Computed properties of Ba3ZnHgP4 (Cm)

This crystal was built from Ba3Zn2P4 (C2/m; itself a constructed crystal) by replacing 50% of the Zn by Hg in an ordered pattern.

PBEsol: plane-wave DFT (Quantum ESPRESSO), gave the structure
HSE06: hybrid DFT (VASP), at the PBEsol geometry
PET-OMAD-S: machine-learned potential, relaxed for itself

Computing times, on virtual CPUs of a shared Intel Xeon server
Method | k-points | One run
PBEsol (Quantum ESPRESSO) | 6×4×6 | 2.2 min on 8 CPUs
r2SCAN (VASP) | 6×4×6 | not given
HSE06 (VASP) | 4×2×4 | not given
PET-OMAD-S | n/a | under 1 s on 1 CPU
One run is the wall time to compute the 9-atom cell from scratch, at fixed geometry with those k-points, plus any analysis of its bands, orbitals and charges, which differs between methods.

Spin-orbit coupling is left out of the properties listed below, though the crystal holds Hg. The formation energy's elemental references include orthorhombic P.

Property | Method and value
Band gap (eV) | PBEsol gives 0.00, HSE06 gives 0.18
Formation energy (eV/atom) | PBEsol gives −0.812, PET-OMAD-S gives −0.801
Volume per atom (Å³) | PBEsol gives 25.86, PET-OMAD-S gives 25.87
Bulk modulus (GPa) | PBEsol gives 51, PET-OMAD-S gives 46

It has no band gap in PBEsol.

At 0 K, PBEsol finds no imaginary vibration at the zone centre. Its PBEsol energy of mixing from Ba3Zn2P4 and Ba3Hg2P4 in the C2/m structure is +10 meV/atom.

The crystal is monoclinic (Cm). Its primitive cell in JSON:
{"lattice_angstrom": [[0.0, 4.3972, 0.0], [-2.7244, 0.0, 6.4085], [8.2491, -2.1986, 0.0205]], "species": ["P", "P", "P", "P", "Hg", "Zn", "Ba", "Ba", "Ba"], "fractional": [[0.2018, 0.1585, 0.4036], [0.788, 0.8208, 0.5761], [0.4966, 0.3426, 0.9931], [0.5106, 0.6742, 0.0212], [0.3384, 0.0347, 0.6767], [0.6681, 0.9622, 0.3362], [0.9995, 0.0016, 0.9989], [0.1435, 0.5853, 0.2869], [0.8536, 0.4202, 0.7073]]}